Relaxed structures from a DFT study of the N vacancy at the threading mixed (a+c) dislocation in GaN (P63mc)

They can include metastable forms and reference structures, such as a clean host or a free molecule. Learned potentials proposed many of the starting structures, and made any amorphous part.

The defect in the dipole's cell (Ga336N335, charge +1), relaxed in r2SCAN:
671
Lattice="19.2073 -19.3712 2.4399 18.9034 19.3712 -3.2153 0 0 10.3674" pbc="T T T"
N 16.954 11.995 -1.867
N 21.709 9.217 -1.763
N 20.169 11.981 -1.758
N 23.334 11.991 -1.797
N 15.479 14.844 -1.814
N 18.728 14.767 -1.661
Ga 13.675 10.168 -1.552
N 21.921 14.762 -1.638
Ga 28.044 7.448 -1.508
Ga 26.452 10.164 -1.376
N 20.63 17.535 -1.434
N 17.454 17.571 -1.447
Ga 16.887 10.122 -1.277
Ga 15.334 12.951 -1.32
Ga 24.917 7.425 -1.199
Ga 20.11 10.137 -1.15
Ga 23.302 10.164 -1.184
Ga 24.941 12.919 -1.19
Ga 26.621 4.715 -1.122
Ga 18.54 7.35 -1.137
Ga 21.757 7.391 -1.077
Ga 18.568 12.903 -1.131
Ga 21.774 12.913 -1.094
Ga 17.151 15.701 -1.004
Ga 20.334 4.608 -0.904
Ga 23.512 4.642 -0.928
Ga 20.358 15.676 -0.941
Ga 28.592 2.089 -0.79
Ga 25.462 1.908 -0.686
Ga 19.083 18.455 -0.717
Ga 35.337 0.977 -0.633
Ga 32.204 1.266 -0.618
Ga 19.142 1.818 -0.618
Ga 22.304 1.86 -0.623
Ga 30.315 -0.508 -0.486
N 32.564 4.784 -0.378
Ga 21.062 -0.932 -0.289
Ga 24.224 -0.894 -0.314
Ga 27.364 -0.811 -0.329
N 7.082 4.641 -0.28
Ga 12.851 0.534 -0.125
Ga 34.169 3.788 -0.119
N 10.358 4.575 -0.11
N 8.864 7.396 -0.062
Ga 26.216 -3.634 0.029
Ga 9.883 0.84 0.031
Ga 3.568 0.922 0.048
Ga 6.733 0.914 0.038
N 31.312 -4.39 0.119
N 10.527 10.208 0.1
Ga 29.491 -3.552 0.247
N 12.122 7.324 0.222
Ga 16.793 -3.803 0.316
Ga 5.445 3.697 0.262
Ga 8.655 3.664 0.332
N 29.551 4.799 0.267
Ga 28.023 -6.378 0.361
N 13.724 4.406 0.409
N 27.977 7.471 0.432
N 13.725 10.182 0.421
Ga 7.211 6.47 0.454
Ga 11.929 3.572 0.561
Ga 10.428 6.413 0.641
N 15.33 7.286 0.593
N 26.4 10.184 0.57
N 15.376 12.968 0.648
Ga 31.272 -6.286 0.725
N 12.2 -4.774 0.721
Ga 31.189 4.077 0.712
N 24.89 7.421 0.747
N 16.922 10.124 0.691
Ga 15.397 -6.589 0.83
N 26.592 4.692 0.819
N 18.565 7.335 0.827
N 20.118 10.138 0.828
N 23.279 10.173 0.784
N 18.574 12.916 0.83
N 24.892 12.946 0.76
N 10.638 -7.438 0.879
N 17.128 4.507 0.931
Ga 29.608 6.604 0.882
N 21.759 7.397 0.904
Ga 12.081 9.206 0.867
N 21.749 12.93 0.861
N 33.483 -1.654 0.995
N 23.521 4.63 1.024
Ga 13.671 6.288 1.02
N 17.133 15.726 0.957
N 20.323 15.704 1.016
N 20.364 4.592 1.058
Ga 28.019 9.274 1.057
Ga 13.691 12.059 1.071
N 7.547 -7.388 1.232
Ga 13.844 -4.067 1.181
Ga 33.124 -3.533 1.24
N 28.646 2.009 1.16
Ga 15.273 9.176 1.188
N 19.043 18.494 1.237
Ga 12.274 -6.586 1.329
N 9.222 -4.667 1.263
N 35.357 1.03 1.326
N 32.235 1.344 1.321
N 19.171 1.785 1.342
N 22.335 1.837 1.335
N 25.496 1.876 1.273
Ga 26.507 6.532 1.314
Ga 24.888 9.248 1.338
Ga 16.929 11.985 1.348
N 30.295 -0.528 1.439
N 16.013 1.638 1.354
Ga 28.196 3.836 1.408
Ga 16.944 6.398 1.405
Ga 18.5 9.197 1.402
Ga 21.72 9.246 1.424
Ga 23.34 12.009 1.437
Ga 15.447 14.802 1.397
Ga 10.691 -9.24 1.495
N 6.157 -4.609 1.492
Ga 23.38 6.481 1.523
Ga 20.156 11.994 1.465
N 11.202 -1.987 1.562
N 24.248 -0.925 1.641
N 27.379 -0.854 1.621
Ga 15.596 3.51 1.584
Ga 20.179 6.453 1.552
Ga 18.701 14.751 1.559
Ga 21.902 14.757 1.589
N 8.058 -1.851 1.68
N 14.767 -1.365 1.705
N 17.907 -1.057 1.725
N 21.086 -0.965 1.668
Ga 35.142 -0.854 1.738
Ga 18.806 3.652 1.747
Ga 25.14 3.732 1.688
Ga 9.165 -6.503 1.775
Ga 10.83 -3.824 1.845
N 4.895 -1.832 1.756
N 12.834 0.566 1.805
Ga 21.997 3.697 1.777
N 34.141 3.869 1.815
Ga 17.43 17.538 1.778
Ga 20.602 17.518 1.792
N 23.037 -3.713 1.949
Ga 32.114 -0.578 1.881
N 19.877 -3.751 2.022
N 26.247 -3.674 1.99
N 3.595 0.943 2.003
N 6.758 0.94 1.992
N 9.899 0.882 1.982
Ga 27.159 1.032 1.993
Ga 30.358 1.473 2.027
N 23.071 -14.724 2.122
Ga 7.767 -3.707 2.13
Ga 17.671 0.828 2.106
Ga 20.809 0.908 2.083
Ga 23.974 0.948 2.053
Ga 33.85 2.016 2.125
N 19.9 -14.72 2.189
N 21.625 -6.488 2.19
N 24.82 -6.459 2.174
N 29.518 -3.56 2.195
N 5.471 3.721 2.22
N 21.631 -11.98 2.269
N 24.83 -11.968 2.252
N 23.271 -9.225 2.262
N 26.49 -9.197 2.321
N 28.061 -6.398 2.326
N 16.772 -3.884 2.253
Ga 4.63 -3.687 2.25
Ga 14.655 0.574 2.25
N 8.688 3.699 2.294
N 16.782 -14.654 2.382
N 18.474 -11.967 2.43
N 20.093 -9.247 2.359
N 18.473 -6.539 2.372
Ga 19.559 -1.887 2.442
Ga 22.722 -1.843 2.389
Ga 25.887 -1.792 2.385
Ga 29.055 -1.666 2.361
Ga 12.883 -1.406 2.406
Ga 9.708 -1.004 2.383
Ga 6.522 -0.929 2.448
N 7.235 6.489 2.414
Ga 19.608 -18.448 2.521
Ga 16.395 -2.037 2.533
Ga 3.347 -0.92 2.485
N 11.965 3.597 2.52
N 31.063 3.76 2.527
N 16.934 -9.256 2.617
N 10.467 6.431 2.608
Ga 21.476 -15.682 2.722
N 31.343 -6.291 2.703
Ga 21.495 -4.624 2.692
Ga 24.673 -4.585 2.671
Ga 11.566 1.697 2.716
Ga 2.045 1.849 2.73
Ga 8.387 1.818 2.724
Ga 5.214 1.852 2.709
Ga 18.337 -15.674 2.835
N 15.332 -11.935 2.75
Ga 23.239 -7.372 2.845
N 15.337 -6.56 2.769
Ga 27.932 -4.496 2.8
N 29.54 6.54 2.821
N 12.123 9.199 2.84
Ga 20.062 -12.917 2.94
Ga 23.224 -12.906 2.852
Ga 21.697 -10.153 2.938
Ga 24.876 -10.125 2.912
Ga 26.445 -7.326 2.902
Ga 18.39 -4.685 2.858
Ga 7.101 4.615 2.941
Ga 32.671 4.684 2.87
Ga 28.085 -10.112 3.037
N 13.782 -9.24 3.008
Ga 20.089 -7.411 2.951
N 13.724 -3.781 2.998
N 13.738 6.299 2.998
N 27.952 9.242 3
N 13.721 12.067 3.045
Ga 18.552 -10.162 3.117
Ga 29.679 -7.271 3.14
Ga 10.361 4.532 3.102
Ga 16.938 -12.883 3.176
N 12.199 -11.894 3.198
Ga 16.967 -7.44 3.233
N 33.116 -3.531 3.196
Ga 8.851 7.381 3.155
N 15.319 9.173 3.162
N 12.21 -6.529 3.269
Ga 15.317 -4.721 3.325
N 28.094 3.744 3.347
N 26.441 6.49 3.259
N 24.822 9.227 3.287
Ga 10.49 10.196 3.311
N 16.959 11.993 3.316
Ga 15.411 -10.143 3.445
N 10.63 -9.207 3.437
Ga 31.356 -4.42 3.353
N 16.983 6.384 3.373
Ga 12.079 7.3 3.431
N 18.55 9.193 3.367
N 20.181 11.973 3.425
N 23.32 11.978 3.388
N 15.481 14.842 3.369
N 15.54 3.522 3.523
Ga 29.7 4.743 3.512
N 20.185 6.448 3.512
N 23.332 6.463 3.475
N 18.732 14.76 3.523
N 21.921 14.76 3.544
Ga 13.829 -12.802 3.594
N 25.067 3.685 3.634
Ga 13.754 4.415 3.642
Ga 13.678 10.168 3.632
Ga 13.838 -7.445 3.666
N 9.1 -6.464 3.718
N 35.108 -0.814 3.69
N 18.771 3.631 3.706
N 21.947 3.661 3.731
Ga 28.043 7.447 3.676
N 20.631 17.534 3.749
N 17.456 17.568 3.737
N 10.733 -3.741 3.781
N 32.083 -0.564 3.817
Ga 15.292 7.29 3.804
Ga 26.444 10.166 3.813
Ga 12.264 -10.107 3.866
Ga 16.891 10.125 3.911
Ga 15.335 12.951 3.864
Ga 12.349 -4.729 3.967
N 20.755 0.862 4.037
N 23.909 0.897 4.009
N 27.087 0.975 3.953
N 30.291 1.36 3.966
Ga 24.921 7.421 3.993
Ga 20.109 10.143 4.038
Ga 23.28 10.15 3.993
Ga 24.94 12.913 3.999
Ga 10.707 -7.416 4.123
N 7.698 -3.661 4.076
N 17.625 0.791 4.056
N 33.842 2.095 4.073
Ga 17.078 4.553 4.144
Ga 26.622 4.715 4.062
Ga 18.538 7.348 4.055
Ga 21.761 7.341 4.135
Ga 18.566 12.9 4.058
Ga 21.775 12.917 4.098
N 4.578 -3.653 4.202
Ga 33.465 -1.724 4.216
N 14.618 0.547 4.183
Ga 17.153 15.699 4.18
Ga 20.359 15.676 4.244
N 22.67 -1.892 4.343
N 25.837 -1.848 4.34
N 28.977 -1.757 4.315
N 12.827 -1.33 4.342
N 9.647 -0.953 4.343
Ga 20.336 4.602 4.285
Ga 23.513 4.636 4.261
N 19.508 -1.939 4.397
N 3.297 -0.882 4.439
N 6.464 -0.884 4.404
Ga 28.592 2.089 4.394
N 19.631 -18.42 4.477
Ga 7.577 -7.384 4.471
Ga 9.254 -4.69 4.506
N 16.392 -2.114 4.484
Ga 25.463 1.908 4.498
Ga 19.084 18.454 4.467
N 21.446 -4.663 4.644
N 24.646 -4.619 4.631
Ga 35.337 0.978 4.551
Ga 32.204 1.267 4.566
Ga 15.988 1.708 4.578
Ga 19.143 1.819 4.566
Ga 22.304 1.858 4.562
N 21.495 -15.66 4.675
Ga 6.153 -4.618 4.727
Ga 30.315 -0.508 4.698
N 11.503 1.781 4.674
N 1.998 1.889 4.683
N 5.17 1.891 4.664
N 8.347 1.865 4.681
N 18.342 -15.641 4.784
N 23.234 -12.89 4.806
N 23.221 -7.386 4.8
N 18.314 -4.741 4.803
N 27.924 -4.546 4.771
Ga 11.15 -2.073 4.795
N 32.564 4.784 4.806
N 20.055 -12.9 4.889
N 21.683 -10.15 4.889
N 24.883 -10.121 4.87
N 20.045 -7.429 4.898
N 26.45 -7.342 4.866
Ga 8.027 -1.881 4.907
Ga 14.737 -1.286 4.943
Ga 17.887 -1 4.947
Ga 21.062 -0.932 4.894
Ga 24.224 -0.894 4.87
Ga 27.364 -0.811 4.855
N 7.082 4.641 4.903
N 28.113 -10.112 5.003
Ga 4.867 -1.849 4.984
N 16.908 -12.86 5.117
N 18.516 -10.161 5.062
N 29.718 -7.288 5.114
Ga 12.851 0.535 5.059
Ga 34.169 3.788 5.065
N 10.358 4.575 5.074
N 8.864 7.396 5.122
Ga 18.094 -17.504 5.239
N 16.899 -7.47 5.176
Ga 23.013 -3.681 5.176
Ga 26.216 -3.634 5.212
Ga 9.883 0.841 5.215
Ga 3.568 0.923 5.232
Ga 6.733 0.914 5.221
N 15.2 -4.813 5.263
N 31.313 -4.391 5.303
Ga 19.863 -3.714 5.255
N 10.527 10.208 5.283
Ga 19.953 -14.754 5.423
Ga 23.106 -14.75 5.351
N 15.353 -10.159 5.386
Ga 21.624 -6.463 5.422
Ga 24.802 -6.433 5.4
Ga 29.491 -3.552 5.431
Ga 5.445 3.697 5.446
N 12.122 7.324 5.405
N 13.759 -12.843 5.534
Ga 21.661 -11.99 5.502
Ga 24.839 -11.977 5.478
Ga 23.276 -9.215 5.491
Ga 26.475 -9.191 5.543
Ga 28.024 -6.378 5.545
Ga 16.793 -3.802 5.5
Ga 8.655 3.664 5.515
N 29.551 4.798 5.45
Ga 16.857 -14.706 5.623
Ga 20.119 -9.239 5.595
N 13.761 -7.48 5.607
Ga 18.495 -6.512 5.612
N 13.723 4.406 5.592
Ga 7.211 6.47 5.638
N 27.976 7.47 5.615
N 13.726 10.181 5.605
Ga 18.526 -11.986 5.669
Ga 11.928 3.572 5.744
N 12.194 -10.137 5.806
Ga 10.428 6.413 5.825
N 15.33 7.284 5.777
N 26.396 10.181 5.753
N 15.377 12.967 5.832
Ga 16.983 -9.267 5.858
Ga 31.273 -6.287 5.909
N 12.198 -4.775 5.905
Ga 31.189 4.077 5.896
N 24.889 7.416 5.934
N 16.922 10.121 5.874
N 23.26 10.155 5.936
N 24.888 12.94 5.944
Ga 15.399 -11.972 5.992
Ga 15.396 -6.589 6.013
N 26.592 4.69 6.003
N 18.565 7.33 6.014
N 20.126 10.126 5.981
N 18.575 12.911 6.014
N 21.748 12.928 6.047
N 10.635 -7.439 6.063
N 17.128 4.505 6.114
Ga 29.607 6.604 6.066
N 21.759 7.379 6.064
Ga 12.081 9.206 6.05
N 17.134 15.724 6.141
N 33.483 -1.655 6.179
N 20.363 4.586 6.241
N 23.522 4.625 6.208
Ga 13.67 6.287 6.204
Ga 28.017 9.273 6.241
N 20.324 15.703 6.199
Ga 13.84 -9.271 6.252
N 28.646 2.008 6.344
Ga 13.691 12.059 6.255
Ga 12.271 -11.934 6.442
N 7.541 -7.391 6.415
N 9.22 -4.669 6.446
Ga 13.843 -4.068 6.365
Ga 33.125 -3.534 6.424
Ga 15.272 9.174 6.373
N 19.043 18.493 6.421
Ga 12.272 -6.587 6.513
N 35.357 1.028 6.51
N 32.236 1.343 6.505
N 16.013 1.636 6.538
N 19.171 1.782 6.525
N 22.335 1.835 6.518
N 25.497 1.874 6.456
Ga 26.508 6.53 6.502
Ga 24.879 9.246 6.521
Ga 16.929 11.984 6.535
N 30.296 -0.529 6.623
Ga 28.197 3.835 6.593
Ga 16.943 6.395 6.592
Ga 18.502 9.195 6.589
Ga 23.336 11.996 6.618
Ga 15.447 14.801 6.581
Ga 10.686 -9.242 6.679
N 6.152 -4.616 6.676
N 11.202 -1.988 6.745
Ga 20.177 6.445 6.747
Ga 23.382 6.474 6.719
Ga 21.714 9.224 6.656
Ga 20.157 11.985 6.652
Ga 18.701 14.749 6.745
N 24.248 -0.926 6.824
N 27.379 -0.855 6.805
Ga 15.597 3.508 6.769
Ga 21.902 14.755 6.776
N 8.057 -1.853 6.864
N 4.896 -1.834 6.94
N 14.767 -1.366 6.889
N 17.907 -1.058 6.909
N 21.086 -0.966 6.851
Ga 35.143 -0.855 6.921
Ga 18.805 3.648 6.934
Ga 25.142 3.728 6.875
Ga 9.162 -6.505 6.959
Ga 10.829 -3.825 7.029
N 12.834 0.565 6.988
Ga 21.998 3.693 6.965
N 34.142 3.868 6.998
Ga 17.43 17.537 6.962
Ga 20.602 17.517 6.977
N 23.037 -3.713 7.133
Ga 32.115 -0.579 7.065
N 18.045 -17.456 7.193
N 19.876 -3.752 7.206
N 26.247 -3.675 7.174
N 3.595 0.942 7.187
N 6.758 0.939 7.176
N 9.898 0.881 7.166
Ga 23.974 0.946 7.238
Ga 27.16 1.031 7.177
Ga 30.359 1.473 7.211
N 23.071 -14.724 7.306
Ga 7.765 -3.71 7.314
Ga 17.671 0.827 7.29
Ga 20.809 0.906 7.268
Ga 33.85 2.015 7.308
N 19.9 -14.72 7.373
N 24.83 -11.968 7.436
N 23.271 -9.225 7.445
N 21.625 -6.488 7.374
N 24.82 -6.46 7.358
N 16.771 -3.885 7.437
Ga 4.63 -3.688 7.435
N 29.518 -3.561 7.378
Ga 14.655 0.573 7.434
N 5.471 3.72 7.403
N 21.631 -11.98 7.453
N 20.093 -9.247 7.542
N 26.49 -9.197 7.505
N 28.061 -6.398 7.51
Ga 29.055 -1.666 7.545
N 8.688 3.699 7.478
N 16.782 -14.654 7.566
N 18.474 -11.967 7.614
N 18.473 -6.54 7.555
Ga 19.559 -1.887 7.626
Ga 22.722 -1.843 7.573
Ga 25.887 -1.793 7.569
Ga 12.882 -1.407 7.589
Ga 9.707 -1.005 7.567
Ga 6.522 -0.929 7.632
N 7.235 6.489 7.598
Ga 19.608 -18.448 7.705
Ga 16.394 -2.038 7.717
Ga 3.348 -0.921 7.669
N 11.965 3.596 7.703
N 31.064 3.76 7.711
N 16.934 -9.256 7.801
N 10.466 6.431 7.792
Ga 21.476 -15.681 7.905
N 15.331 -11.935 7.934
N 31.343 -6.291 7.887
Ga 21.495 -4.625 7.875
Ga 24.673 -4.585 7.855
Ga 11.566 1.697 7.899
Ga 2.046 1.849 7.913
Ga 8.387 1.818 7.908
Ga 5.214 1.852 7.893
Ga 18.337 -15.673 8.019
Ga 23.223 -12.906 8.036
Ga 23.239 -7.372 8.029
N 15.337 -6.561 7.952
Ga 18.39 -4.686 8.042
Ga 27.932 -4.496 7.984
N 29.541 6.539 8.004
N 12.12 9.199 8.023
Ga 20.062 -12.917 8.123
Ga 21.697 -10.153 8.121
Ga 24.876 -10.125 8.096
Ga 20.089 -7.411 8.134
Ga 26.445 -7.327 8.086
Ga 7.101 4.615 8.125
Ga 32.672 4.684 8.053
Ga 28.085 -10.112 8.221
N 13.782 -9.24 8.192
N 13.724 -3.781 8.182
N 13.736 6.298 8.182
N 27.964 9.243 8.182
N 13.718 12.068 8.228
Ga 18.552 -10.162 8.3
Ga 29.679 -7.271 8.323
Ga 10.361 4.532 8.286
Ga 8.851 7.381 8.338
N 15.31 9.173 8.345
Ga 16.938 -12.883 8.36
N 12.199 -11.895 8.382
Ga 16.967 -7.44 8.416
N 33.116 -3.532 8.379
N 26.443 6.489 8.444
N 12.209 -6.53 8.453
Ga 15.317 -4.722 8.509
Ga 31.356 -4.42 8.537
N 28.094 3.744 8.531
N 24.844 9.235 8.468
Ga 10.489 10.196 8.495
Ga 15.411 -10.143 8.628
N 10.629 -9.208 8.62
N 16.979 6.382 8.557
Ga 12.078 7.3 8.615
N 18.528 9.198 8.551
N 15.539 3.521 8.708
Ga 29.7 4.743 8.695
N 20.183 6.433 8.704
N 23.332 6.453 8.668
Ga 13.829 -12.802 8.778
Ga 13.838 -7.445 8.85
N 25.068 3.681 8.82
Ga 13.755 4.415 8.826
N 9.098 -6.466 8.902
N 35.108 -0.815 8.874
N 18.768 3.624 8.892
N 21.947 3.657 8.917
Ga 12.263 -10.107 9.05
N 10.732 -3.742 8.964
N 32.083 -0.565 9.001
Ga 15.29 7.291 8.987
N 27.087 0.975 9.137
N 30.291 1.359 9.15
Ga 12.348 -4.729 9.15
N 17.624 0.788 9.24
N 20.755 0.86 9.222
N 23.908 0.896 9.193
Ga 10.707 -7.417 9.307
N 7.697 -3.663 9.259
N 33.842 2.095 9.257
Ga 17.079 4.552 9.327
N 4.578 -3.654 9.385
Ga 33.465 -1.724 9.4
N 14.618 0.547 9.367
N 22.67 -1.892 9.527
N 25.837 -1.848 9.524
N 28.977 -1.757 9.499
N 12.827 -1.33 9.526
N 9.647 -0.954 9.527
N 19.508 -1.94 9.581
N 3.297 -0.883 9.623
N 6.463 -0.885 9.588
N 19.631 -18.421 9.661
Ga 7.576 -7.386 9.658
Ga 9.253 -4.691 9.69
N 16.392 -2.115 9.668
N 21.446 -4.664 9.828
N 24.646 -4.619 9.814
Ga 15.988 1.707 9.761
N 5.17 1.891 9.848
N 21.495 -15.66 9.859
Ga 6.151 -4.621 9.911
N 11.503 1.781 9.857
N 1.998 1.888 9.867
N 8.347 1.865 9.865
N 18.343 -15.642 9.968
N 23.234 -12.89 9.99
N 23.221 -7.387 9.984
N 26.45 -7.342 10.05
N 18.314 -4.742 9.987
N 27.923 -4.546 9.954
Ga 11.15 -2.073 9.978
N 20.055 -12.901 10.073
N 21.683 -10.15 10.072
N 24.883 -10.122 10.054
N 20.045 -7.429 10.082
Ga 8.027 -1.883 10.091
Ga 14.737 -1.286 10.127
Ga 17.886 -1.001 10.131
N 18.516 -10.161 10.245
N 28.112 -10.112 10.187
Ga 4.868 -1.85 10.168
N 16.909 -12.86 10.301
N 29.717 -7.288 10.297
Ga 18.094 -17.504 10.423
N 16.899 -7.47 10.359
N 15.2 -4.813 10.447
Ga 19.863 -3.715 10.439
Ga 23.013 -3.681 10.36
Ga 23.106 -14.75 10.535
Ga 19.953 -14.755 10.607
N 15.355 -10.16 10.57
Ga 21.624 -6.464 10.606
Ga 24.802 -6.433 10.584
N 13.76 -12.844 10.717
Ga 21.661 -11.99 10.686
Ga 24.839 -11.977 10.662
Ga 23.276 -9.216 10.675
Ga 26.475 -9.191 10.727
Ga 16.858 -14.706 10.807
Ga 20.12 -9.239 10.779
N 13.762 -7.48 10.79
Ga 18.496 -6.512 10.796
Ga 18.526 -11.986 10.853
N 12.198 -10.137 10.989
Ga 16.983 -9.267 11.042
Ga 15.4 -11.972 11.175
Ga 13.842 -9.27 11.435
Ga 12.272 -11.934 11.625
N 18.046 -17.456 12.377
